Relaxed structures from a DFT study of a regular O atom near the interface of amorphous Al2O3 on β-Ga2O3(-201)

They can include metastable forms and reference structures, such as a clean host or a free molecule. Learned potentials proposed many of the starting structures, and made any amorphous part.

A reaction's end (Al48Ga60HO162, charge +1), relaxed in r2SCAN:
271
Lattice="10.5862 0 0 0.3246 10.5813 0 0 0 25.3893" pbc="T T T"
Al 0.454 9.931 0.035
Ga 5.959 8.68 0.133
Ga 3.673 6.653 0.227
Ga 7.824 0.143 0.43
Ga 9.873 2.253 0.353
Ga 1.69 4.228 0.449
O 3.379 4.849 0.82
O 5.442 6.939 0.788
O 7.603 9.069 1.03
O 0.983 2.663 1.083
O 0.398 5.507 1.076
O 4.756 9.949 1.105
O 9.585 0.468 1.18
O 3.878 1.908 1.238
O 6.202 4.013 1.155
O 8.384 6.129 1.169
O 6.645 1.431 1.259
O 2.602 7.69 1.284
O 10.483 8.489 1.313
O 1.843 10.426 1.315
O 8.813 3.385 1.413
Ga 6.456 5.881 2.023
Ga 4.339 3.757 2.09
Ga 2.074 1.597 2.234
Ga 8.688 8.021 2.19
Ga 3.208 9.271 2.171
Ga 1.036 7.182 2.251
Ga 5.065 0.789 2.42
Ga 7.269 2.895 2.481
Ga 9.38 4.942 2.488
Ga 10.84 10.108 2.634
O 4.939 5.305 3.129
O 2.762 3.206 3.164
O 7.119 7.357 3.158
O 3.315 0.382 3.3
O 5.504 2.522 3.334
O 9.895 6.712 3.263
O 7.663 4.634 3.361
O 2.073 6.027 3.431
O 4.286 8.184 3.42
O 1.489 8.829 3.41
O 0.627 1.073 3.492
O 9.256 9.444 3.458
O 6.454 10.252 3.509
O 8.324 1.762 3.6
O 10.522 3.925 3.576
Ga 3.785 6.491 3.959
Ga 5.986 8.532 4.017
Ga 1.661 4.354 4.074
Ga 7.792 0.099 4.159
Ga 10.008 2.26 4.153
Ga 9.759 6.882 5.135
Ga 3.198 0.522 5.156
Ga 5.383 2.648 5.193
Ga 7.563 4.768 5.21
Ga 1.387 8.954 5.251
O 4.899 0.96 5.723
O 9.267 5.208 5.734
O 0.853 7.279 5.748
O 7.077 3.082 5.759
O 3.071 9.434 5.758
O 4.229 3.842 5.942
O 1.498 4.487 5.939
O 6.414 5.963 5.947
O 3.67 6.606 5.868
O 5.867 8.711 5.902
O 7.691 0.26 6.001
O 2.068 1.716 5.967
O 9.875 2.389 6.002
O 8.614 8.056 5.953
O 10.8 10.167 5.986
Ga 4.858 5.383 6.941
Ga 4.106 8.352 6.941
Ga 0.511 1.135 6.985
Ga 8.112 2.028 7.016
Ga 2.687 3.253 6.972
Ga 10.296 4.143 6.986
Ga 1.907 6.233 6.956
Ga 7.058 7.49 6.957
Ga 9.239 9.589 6.985
Ga 6.261 10.484 6.974
O 9.325 0.778 8.009
O 6.556 1.442 8.018
O 0.927 2.901 7.995
O 8.741 3.57 8.024
O 3.114 5.024 7.988
O 0.358 5.657 8.011
O 5.285 7.126 7.976
O 2.536 7.779 7.963
O 7.467 9.23 7.992
O 4.726 9.89 7.988
O 1.547 0.072 8.229
O 3.727 2.197 8.216
O 5.895 4.326 8.218
O 8.086 6.429 8.223
O 10.273 8.531 8.229
Ga 3.25 0.508 8.759
Ga 5.411 2.649 8.786
Ga 7.583 4.763 8.798
Ga 9.785 6.85 8.783
Ga 1.391 8.963 8.767
Ga 0.803 3.047 9.846
Ga 5.179 7.257 9.836
Ga 7.357 9.366 9.847
Ga 9.207 0.912 9.859
Ga 2.99 5.157 9.851
O 0.312 1.368 10.425
O 2.498 3.479 10.419
O 4.677 5.596 10.444
O 6.865 7.693 10.435
O 9.04 9.818 10.435
O 3.14 0.647 10.627
O 8.052 2.107 10.649
O 10.23 4.235 10.64
O 4.014 8.445 10.612
O 1.263 9.101 10.633
O 6.201 10.571 10.624
O 5.306 2.777 10.658
O 7.479 4.892 10.673
O 1.835 6.347 10.656
O 9.673 6.993 10.656
Ga 1.365 0.282 11.618
Ga 6.49 1.528 11.643
Ga 2.465 7.879 11.648
Ga 4.649 9.983 11.614
Ga 3.552 2.416 11.657
Ga 8.678 3.657 11.651
Ga 5.707 4.534 11.701
Ga 0.27 5.773 11.667
Ga 7.9 6.629 11.694
Ga 10.096 8.74 11.655
O 2.01 1.805 12.645
O 10.716 10.289 12.646
O 4.761 1.189 12.731
O 6.939 3.297 12.743
O 4.142 3.962 12.678
O 6.34 6.064 12.716
O 8.545 8.164 12.675
O 2.887 9.622 12.66
O 9.127 5.42 12.767
O 0.691 7.55 12.776
O 5.674 8.917 12.844
O 7.509 0.459 12.875
O 9.714 2.591 12.861
O 1.303 4.702 12.856
O 3.463 6.862 12.949
Ga 0.842 3.011 13.342
Ga 9.22 0.903 13.351
Ga 2.977 5.164 13.447
Ga 7.369 9.34 13.381
Ga 5.166 7.265 13.456
Al 2.8 9.759 14.421
Al 4.698 1.229 14.526
Al 6.905 3.398 14.524
Al 9.152 5.52 14.574
Al 0.561 7.673 14.581
O 4.455 10.174 14.948
O 1.306 0.284 15.14
O 6.337 1.782 15.079
O 8.567 3.892 15.076
O 0.194 6.007 15.111
O 9.061 0.988 15.206
O 0.793 2.952 15.189
O 5.696 4.537 15.236
O 2.155 8.273 15.152
O 7.267 9.45 15.244
O 2.906 5.086 15.264
O 8.023 6.68 15.331
O 5.331 7.366 15.312
O 3.565 2.335 15.365
O 9.983 8.784 15.415
Al 6.439 6.085 15.945
Al 1.905 1.747 15.997
Al 7.274 0.536 16.053
Al 9.77 2.846 16.128
Al 4.079 3.931 16.102
Al 10.547 10.395 16.139
Al 5.535 9.028 16.164
Al 1.39 5.209 16.436
Al 8.466 8.249 16.41
Al 2.326 8.341 16.955
O 5.639 0.1 17.053
O 0.112 1.43 17.11
O 8.173 2.456 17.169
O 10.513 4.231 17.18
O 1.51 6.814 17.349
O 6.739 8.057 17.343
O 3.941 9.049 17.254
O 8.647 10.28 17.288
O 2.654 4.181 17.415
O 6.951 5.269 17.428
O 1.039 9.508 17.44
O 2.614 1.055 17.543
O 5.101 3.556 17.698
O 9.321 7.211 17.713
Al 4.085 0.133 17.908
H 8.679 2.073 17.908
Al 6.926 3.522 18.2
Al 1.075 0.473 18.284
Al 8.243 5.966 18.392
Al 3.781 4.118 18.737
Al 0.342 7.439 18.716
Al 7.672 0.395 18.904
Al 10.247 4.143 18.921
O 8.486 4.284 19.035
O 6.618 1.894 19.105
Al 6.574 8.205 19.127
O 10.711 5.768 19.568
O 2.069 7.921 19.627
O 4.371 0.426 19.653
O 4.133 5.565 19.665
O 7.468 6.781 19.743
O 4.879 8.32 19.712
O 0.451 2.873 19.841
O 7.481 9.545 19.784
O 1.125 0.189 19.949
O 9.076 0.695 19.872
O 10.273 8.593 19.933
O 3.462 2.919 19.992
Al 3.559 7.171 20.139
Al 5.194 2.057 20.256
Al 1.919 3.053 20.83
Al 4.399 9.704 20.799
Al 10.478 1.274 20.899
O 5.811 3.718 20.904
Al 1.208 9.12 20.861
Al 9.038 9.562 20.924
Al 5.011 5.292 21.33
Al 0.316 5.819 21.327
Al 7.972 6.479 21.424
O 1.652 4.65 21.671
O 9.233 5.229 21.846
O 4.063 6.847 21.813
O 2.895 9.428 21.763
O 5.403 1.468 21.947
O 10.572 10.239 21.915
O 1.541 1.813 21.959
O 0.894 7.325 22.01
O 8.639 8.01 21.959
O 6.383 6.226 22.081
O 5.526 9.306 22.086
O 9.47 2.201 22.227
O 8.127 10.542 22.321
O 4.276 4.371 22.727
Al 6.143 0.058 22.752
Al 5.603 3.117 22.75
Al 5.463 7.632 22.842
Al 8.882 3.725 22.903
Al 9.24 0.645 23.231
Al 2.645 4.747 23.172
O 7.179 3.693 23.475
Al 3.09 9.404 23.563
Al 1.723 1.712 23.684
Al 0.973 7.36 23.748
Al 8.614 8.267 23.715
O 6.9 7.948 24
O 3.044 0.525 24.099
O 2.057 3.398 24.153
O 2.192 6.121 24.214
O 4.251 8.151 24.191
O 9.861 7.022 24.255
O 1.512 8.948 24.262
O 0.221 1.021 24.358
O 5.262 2.403 24.394
O 9.744 4.13 24.412
O 9.402 9.718 24.406
O 6.182 10.487 24.502
O 8.248 1.664 24.674
Al 4.477 0.963 25.149
Al 6.805 2.87 25.146
Al 9.579 5.637 25.311

A reaction's end (Al48Ga60HO162, charge +1), relaxed in r2SCAN:
271
Lattice="10.5862 0 0 0.3246 10.5813 0 0 0 25.3893" pbc="T T T"
Al 0.461 9.937 0.036
Ga 5.972 8.685 0.133
Ga 3.681 6.661 0.233
Ga 7.825 0.151 0.418
Ga 9.882 2.244 0.373
Ga 1.691 4.24 0.453
O 3.383 4.858 0.82
O 5.451 6.946 0.784
O 7.613 9.077 1.028
O 0.99 2.671 1.085
O 0.408 5.526 1.078
O 4.769 9.958 1.101
O 9.589 0.47 1.181
O 3.887 1.916 1.242
O 6.204 4.028 1.169
O 8.392 6.143 1.169
O 6.657 1.445 1.258
O 2.608 7.702 1.282
O 10.49 8.496 1.308
O 1.849 10.434 1.315
O 8.806 3.396 1.395
Ga 6.456 5.889 2.03
Ga 4.343 3.766 2.094
Ga 2.082 1.603 2.238
Ga 8.692 8.029 2.192
Ga 3.216 9.279 2.171
Ga 1.043 7.191 2.253
Ga 5.07 0.796 2.426
Ga 7.272 2.903 2.492
Ga 9.381 4.952 2.486
Ga 10.846 10.113 2.636
O 4.94 5.314 3.133
O 2.765 3.214 3.163
O 7.121 7.365 3.156
O 3.319 0.386 3.3
O 5.508 2.526 3.338
O 9.898 6.72 3.263
O 7.669 4.64 3.363
O 2.078 6.032 3.428
O 4.291 8.189 3.416
O 1.493 8.834 3.41
O 0.631 1.08 3.488
O 9.261 9.449 3.456
O 6.461 10.256 3.506
O 8.333 1.766 3.595
O 10.526 3.928 3.564
Ga 3.787 6.499 3.965
Ga 5.989 8.538 4.02
Ga 1.662 4.361 4.074
Ga 7.798 0.104 4.159
Ga 10.014 2.266 4.157
Ga 9.757 6.884 5.137
Ga 3.196 0.522 5.16
Ga 5.38 2.648 5.199
Ga 7.563 4.77 5.215
Ga 1.385 8.955 5.253
O 4.898 0.958 5.719
O 9.269 5.207 5.729
O 0.853 7.279 5.743
O 7.078 3.081 5.753
O 3.071 9.432 5.753
O 4.225 3.843 5.94
O 1.495 4.488 5.937
O 6.41 5.965 5.945
O 3.668 6.607 5.869
O 8.609 8.058 5.948
O 5.864 8.712 5.901
O 7.689 0.261 5.999
O 2.063 1.717 5.963
O 9.874 2.391 6.002
O 10.795 10.169 5.98
Ga 4.855 5.383 6.942
Ga 4.102 8.352 6.944
Ga 0.507 1.135 6.986
Ga 8.108 2.027 7.016
Ga 2.682 3.252 6.973
Ga 10.292 4.143 6.989
Ga 1.903 6.233 6.958
Ga 7.055 7.49 6.958
Ga 9.235 9.589 6.985
Ga 6.257 10.483 6.976
O 9.319 0.776 8.005
O 6.55 1.443 8.012
O 0.922 2.9 7.995
O 8.735 3.57 8.019
O 3.109 5.021 7.986
O 0.354 5.658 8.009
O 5.28 7.124 7.977
O 2.531 7.777 7.961
O 7.462 9.229 7.991
O 4.72 9.89 7.985
O 1.542 0.066 8.22
O 3.722 2.193 8.21
O 5.892 4.322 8.213
O 8.084 6.426 8.217
O 10.27 8.526 8.222
Ga 3.242 0.506 8.76
Ga 5.405 2.646 8.786
Ga 7.578 4.761 8.799
Ga 9.78 6.848 8.787
Ga 1.385 8.96 8.768
Ga 2.981 5.148 9.85
Ga 5.171 7.25 9.839
Ga 7.348 9.359 9.849
Ga 9.198 0.905 9.856
Ga 0.791 3.04 9.85
O 0.304 1.358 10.416
O 2.489 3.47 10.414
O 4.669 5.587 10.441
O 6.859 7.684 10.431
O 9.034 9.808 10.425
O 3.12 0.639 10.624
O 8.04 2.103 10.636
O 10.215 4.234 10.627
O 4.005 8.438 10.612
O 1.255 9.089 10.63
O 6.187 10.564 10.614
O 5.292 2.771 10.653
O 7.47 4.889 10.67
O 1.829 6.334 10.661
O 9.665 6.987 10.656
Ga 1.353 0.277 11.62
Ga 6.479 1.521 11.635
Ga 8.669 3.651 11.645
Ga 2.457 7.871 11.649
Ga 4.64 9.977 11.617
Ga 3.53 2.406 11.657
Ga 5.697 4.524 11.697
Ga 0.258 5.76 11.669
Ga 7.889 6.625 11.701
Ga 10.085 8.73 11.654
O 10.708 10.277 12.635
O 4.729 1.166 12.709
O 1.986 1.802 12.652
O 6.923 3.287 12.726
O 4.133 3.949 12.681
O 6.329 6.053 12.715
O 8.532 8.162 12.674
O 2.875 9.611 12.66
O 9.708 2.583 12.843
O 9.116 5.409 12.766
O 0.685 7.531 12.771
O 5.67 8.907 12.846
O 7.506 0.449 12.854
O 1.287 4.681 12.857
O 3.46 6.851 12.95
Ga 9.216 0.896 13.332
Ga 0.82 2.999 13.391
Ga 2.96 5.155 13.431
Ga 7.362 9.342 13.398
Ga 5.163 7.256 13.467
Al 2.784 9.741 14.423
Al 4.654 1.206 14.503
Al 6.875 3.373 14.509
Al 9.134 5.482 14.578
Al 0.558 7.646 14.572
O 6.278 1.757 15.011
O 4.441 10.152 14.95
O 8.53 3.862 15.061
O 10.767 5.979 15.104
O 2.159 8.241 15.142
O 1.285 0.249 15.151
O 9.082 0.983 15.181
O 0.729 2.941 15.236
O 5.676 4.523 15.239
O 3.506 2.307 15.34
O 2.868 5.062 15.255
O 8.025 6.656 15.346
O 5.34 7.348 15.323
O 7.262 9.467 15.255
O 9.988 8.755 15.386
Al 1.845 1.72 16.015
Al 4.024 3.9 16.049
Al 6.451 6.058 15.956
Al 7.305 0.638 16.083
Al 9.618 2.721 16.182
Al 5.554 9.032 16.155
Al 10.509 10.354 16.157
Al 1.332 5.175 16.403
Al 8.472 8.288 16.405
Al 2.345 8.305 16.937
O 5.655 0.093 17.075
O 0.105 1.382 17.128
O 7.955 2.245 17.052
O 10.375 4.217 17.177
O 8.723 10.192 17.224
O 1.513 6.781 17.333
O 6.758 8.003 17.342
O 3.953 9.028 17.256
O 2.557 4.153 17.428
O 7.032 5.138 17.416
O 2.606 1.022 17.545
O 1.036 9.442 17.456
O 5.01 3.524 17.613
O 9.342 7.207 17.702
Al 4.092 0.119 17.918
Al 6.81 3.317 17.931
Al 1.075 0.418 18.286
Al 8.255 5.979 18.351
Al 3.743 4.119 18.705
Al 0.366 7.466 18.685
Al 7.796 0.531 18.795
Al 10.386 4.112 18.9
O 6.593 1.932 19.125
O 8.549 4.206 19.131
Al 6.631 8.26 19.114
O 10.738 5.753 19.549
O 4.167 5.557 19.632
O 2.097 7.906 19.624
O 4.368 0.441 19.667
O 7.503 6.776 19.724
O 4.929 8.335 19.71
O 7.55 9.629 19.693
O 9.136 0.72 19.878
O 0.526 2.864 19.855
O 10.296 8.593 19.93
O 1.165 0.167 19.957
O 3.507 2.948 20.008
H 8.248 4.068 20.045
Al 3.606 7.173 20.105
Al 5.209 2.07 20.283
Al 4.412 9.71 20.8
Al 10.539 1.267 20.909
Al 1.974 3.056 20.863
Al 1.229 9.103 20.867
Al 9.054 9.624 20.876
O 5.88 3.736 20.954
Al 5.037 5.297 21.325
Al 0.335 5.825 21.31
Al 7.986 6.535 21.427
O 1.666 4.656 21.678
O 9.219 5.225 21.794
O 4.086 6.851 21.787
O 2.914 9.422 21.772
O 8.646 8.059 21.942
O 10.595 10.253 21.919
O 5.404 1.49 21.972
O 1.579 1.808 21.974
O 0.898 7.329 22.005
O 6.403 6.251 22.073
O 5.551 9.321 22.081
O 9.499 2.233 22.222
O 7.818 0.001 22.303
O 4.287 4.383 22.724
Al 6.161 0.077 22.75
Al 5.627 3.14 22.775
Al 5.475 7.649 22.835
Al 8.903 3.739 22.936
Al 9.257 0.663 23.224
Al 2.659 4.762 23.182
O 7.202 3.721 23.505
Al 3.103 9.415 23.569
Al 1.744 1.719 23.704
Al 0.982 7.373 23.743
Al 8.624 8.295 23.702
O 6.914 7.961 23.995
O 3.065 0.533 24.109
O 2.072 3.409 24.158
O 2.203 6.139 24.212
O 9.866 7.043 24.239
O 4.266 8.161 24.184
O 1.521 8.959 24.26
O 0.235 1.031 24.361
O 5.285 2.423 24.412
O 9.781 4.176 24.406
O 9.409 9.739 24.401
O 6.21 10.502 24.503
O 8.27 1.682 24.672
Al 4.5 0.974 25.156
Al 6.828 2.888 25.17
Al 9.591 5.669 25.314

A reaction's end (Al48Ga60HO162, charge +1), relaxed in r2SCAN:
271
Lattice="10.5862 0 0 0.3246 10.5813 0 0 0 25.3893" pbc="T T T"
Al 0.462 9.944 0.041
Ga 5.97 8.687 0.132
Ga 3.682 6.659 0.232
Ga 7.829 0.15 0.427
Ga 9.88 2.257 0.36
Ga 1.692 4.235 0.464
O 3.382 4.857 0.827
O 5.451 6.946 0.788
O 7.609 9.079 1.036
O 0.985 2.671 1.096
O 0.402 5.519 1.079
O 4.765 9.956 1.105
O 9.591 0.474 1.185
O 3.884 1.915 1.244
O 6.207 4.024 1.164
O 8.39 6.139 1.169
O 6.653 1.44 1.263
O 2.609 7.697 1.287
O 10.49 8.496 1.313
O 1.85 10.434 1.321
O 8.813 3.393 1.408
Ga 6.46 5.886 2.025
Ga 4.345 3.762 2.094
Ga 2.081 1.601 2.24
Ga 8.693 8.027 2.19
Ga 3.216 9.277 2.171
Ga 1.042 7.189 2.253
Ga 5.071 0.794 2.423
Ga 7.273 2.901 2.486
Ga 9.384 4.95 2.486
Ga 10.845 10.113 2.639
O 4.943 5.311 3.133
O 2.767 3.211 3.168
O 7.124 7.362 3.159
O 3.32 0.384 3.302
O 5.509 2.525 3.338
O 9.899 6.717 3.264
O 7.67 4.639 3.363
O 2.076 6.031 3.432
O 4.29 8.189 3.421
O 1.493 8.832 3.412
O 0.633 1.077 3.497
O 9.262 9.447 3.46
O 6.458 10.256 3.511
O 8.329 1.767 3.6
O 10.525 3.93 3.574
Ga 3.788 6.496 3.959
Ga 5.99 8.535 4.017
Ga 1.663 4.359 4.074
Ga 7.797 0.103 4.157
Ga 10.013 2.265 4.153
Ga 9.759 6.882 5.135
Ga 3.199 0.52 5.158
Ga 5.383 2.647 5.195
Ga 7.565 4.769 5.21
Ga 1.388 8.952 5.251
O 4.899 0.96 5.724
O 9.269 5.208 5.736
O 0.854 7.278 5.749
O 7.079 3.083 5.758
O 3.071 9.433 5.759
O 4.228 3.841 5.942
O 1.498 4.487 5.94
O 6.413 5.963 5.946
O 3.67 6.605 5.869
O 8.612 8.055 5.949
O 5.867 8.71 5.901
O 7.692 0.26 5.998
O 2.068 1.714 5.968
O 9.876 2.39 6.002
O 10.799 10.165 5.983
Ga 4.858 5.381 6.938
Ga 4.105 8.349 6.941
Ga 0.51 1.133 6.982
Ga 8.112 2.026 7.012
Ga 2.686 3.25 6.972
Ga 10.296 4.141 6.988
Ga 1.906 6.231 6.956
Ga 7.058 7.489 6.955
Ga 9.238 9.587 6.981
Ga 6.261 10.481 6.972
O 9.324 0.774 8.003
O 6.556 1.44 8.012
O 0.925 2.897 7.996
O 8.74 3.567 8.023
O 3.113 5.02 7.987
O 0.359 5.655 8.014
O 5.284 7.122 7.975
O 2.536 7.773 7.964
O 7.465 9.227 7.989
O 4.724 9.887 7.986
O 1.543 0.067 8.225
O 3.724 2.194 8.215
O 5.893 4.324 8.214
O 8.085 6.427 8.22
O 10.271 8.527 8.224
Ga 3.245 0.504 8.755
Ga 5.411 2.644 8.78
Ga 7.58 4.761 8.793
Ga 9.783 6.847 8.782
Ga 1.388 8.958 8.764
Ga 9.204 0.9 9.85
Ga 0.798 3.036 9.847
Ga 2.99 5.147 9.847
Ga 5.175 7.252 9.835
Ga 7.352 9.361 9.845
O 0.306 1.357 10.424
O 2.491 3.472 10.418
O 4.675 5.59 10.443
O 6.861 7.686 10.429
O 9.038 9.806 10.427
O 3.121 0.64 10.622
O 8.051 2.099 10.636
O 5.304 2.771 10.649
O 10.227 4.228 10.635
O 4.01 8.44 10.611
O 1.258 9.083 10.629
O 6.189 10.567 10.604
O 7.478 4.889 10.668
O 1.839 6.329 10.669
O 9.671 6.984 10.656
Ga 1.36 0.274 11.619
Ga 6.484 1.519 11.627
Ga 3.536 2.403 11.649
Ga 8.675 3.645 11.639
Ga 2.462 7.874 11.645
Ga 4.646 9.98 11.611
Ga 5.712 4.523 11.693
Ga 0.27 5.757 11.667
Ga 7.892 6.629 11.693
Ga 10.089 8.723 11.651
O 10.718 10.265 12.636
O 4.732 1.166 12.699
O 1.991 1.804 12.656
O 6.943 3.289 12.729
O 4.145 3.943 12.665
O 6.334 6.059 12.714
O 8.535 8.161 12.676
O 2.874 9.611 12.66
O 7.51 0.444 12.842
O 9.126 5.408 12.756
O 0.683 7.525 12.782
O 5.678 8.916 12.837
O 9.71 2.584 12.855
O 1.294 4.686 12.881
O 3.463 6.859 12.947
Ga 9.218 0.886 13.303
Ga 0.826 2.999 13.398
Ga 2.986 5.152 13.409
Ga 7.367 9.343 13.407
Ga 5.165 7.271 13.454
Al 2.778 9.744 14.423
Al 4.653 1.206 14.493
Al 6.89 3.358 14.515
Al 9.146 5.492 14.547
Al 0.555 7.652 14.582
O 4.436 10.154 14.939
O 6.281 1.745 14.991
O 8.56 3.869 15.08
O 0.195 5.976 15.138
O 1.28 0.255 15.154
O 9.085 0.965 15.161
O 0.699 2.931 15.249
O 5.685 4.507 15.2
O 2.951 5.077 15.235
O 2.15 8.25 15.159
O 3.512 2.312 15.34
O 8.024 6.649 15.322
O 5.34 7.366 15.312
O 7.256 9.474 15.259
O 9.977 8.739 15.412
Al 6.428 6.051 15.898
Al 1.851 1.724 16.007
Al 7.251 0.639 16.121
Al 9.562 2.576 16.081
Al 4.095 3.88 16.077
Al 5.548 9.046 16.164
Al 10.488 10.337 16.182
Al 1.527 5.257 16.394
Al 8.451 8.271 16.423
O 7.948 2.253 17.027
H 9.935 5.133 17.018
Al 2.334 8.359 16.962
O 5.633 0.123 17.062
O 0.072 1.412 17.131
O 10.51 4.37 17.224
O 8.72 10.205 17.232
O 1.537 6.815 17.349
O 3.945 9.065 17.257
O 2.652 4.186 17.404
O 6.882 5.249 17.402
O 6.764 8.076 17.36
O 1.024 9.488 17.459
O 2.582 1.053 17.55
O 5.08 3.493 17.651
O 9.321 7.102 17.704
Al 4.077 0.157 17.921
Al 6.952 3.391 18.065
Al 1.047 0.461 18.303
Al 8.107 5.98 18.402
Al 3.808 4.121 18.717
Al 0.353 7.419 18.733
Al 7.806 0.539 18.829
O 8.469 4.279 18.941
Al 10.205 4.142 19.033
Al 6.601 8.306 19.133
O 6.634 1.919 19.158
O 4.17 5.572 19.645
O 10.737 5.757 19.604
O 2.084 7.904 19.634
O 4.366 0.458 19.665
O 4.898 8.367 19.707
O 7.546 9.65 19.716
O 0.487 2.878 19.845
O 7.441 6.836 19.763
O 9.165 0.702 19.881
O 10.287 8.588 19.927
O 1.173 0.174 19.966
O 3.483 2.949 19.994
Al 3.601 7.184 20.116
Al 5.22 2.072 20.28
Al 1.952 3.078 20.842
Al 4.401 9.734 20.809
Al 10.538 1.268 20.927
Al 1.224 9.106 20.875
Al 9.052 9.611 20.89
O 5.816 3.727 20.958
Al 5.025 5.302 21.341
Al 0.333 5.84 21.357
Al 7.976 6.509 21.434
O 1.66 4.662 21.695
O 9.236 5.24 21.833
O 4.088 6.865 21.793
O 2.909 9.434 21.779
O 8.646 8.042 21.946
O 10.598 10.242 21.928
O 5.396 1.478 21.973
O 1.57 1.828 21.964
O 0.906 7.351 22.025
O 6.399 6.234 22.102
O 5.548 9.319 22.079
O 9.5 2.217 22.234
O 8.144 10.57 22.314
Al 6.16 0.072 22.752
Al 5.608 3.136 22.768
O 4.283 4.401 22.756
Al 5.477 7.649 22.838
Al 8.89 3.735 22.91
Al 9.254 0.657 23.232
Al 2.652 4.758 23.196
O 7.192 3.704 23.492
Al 3.102 9.416 23.574
Al 1.738 1.722 23.694
Al 8.626 8.289 23.703
Al 0.984 7.38 23.764
O 6.915 7.967 23.999
O 3.057 0.537 24.108
O 2.063 3.406 24.169
O 2.199 6.139 24.224
O 9.868 7.038 24.25
O 4.266 8.162 24.19
O 1.526 8.964 24.276
O 0.235 1.032 24.364
O 5.272 2.421 24.411
O 9.758 4.152 24.409
O 9.411 9.733 24.408
O 6.2 10.501 24.505
O 8.262 1.675 24.678
Al 4.492 0.975 25.154
Al 6.82 2.884 25.156
Al 9.585 5.654 25.309
